Relaxed structures from a DFT study of the gas-phase protolysis MoO2Br2 + CH3OH → MoO2(CH3O)Br + HBr

They can include metastable forms and fragments. Learned potentials proposed many of the starting structures.

A free molecule (1 Br, 1 C, 3 H, 1 Mo and 3 O atoms, singlet), relaxed in ωB97X-D3(BJ):
9
pbc="F F F"
Mo -0.186 1.2 0.761
Br -2.54 1.631 1.016
C 0.353 -1.235 -0.903
H -0.562 -1.718 -1.28
H 1.159 -1.354 -1.642
H 0.65 -1.704 0.049
O 0.103 0.154 -0.724
O 0.651 2.633 0.615
O 0.373 0.393 2.108
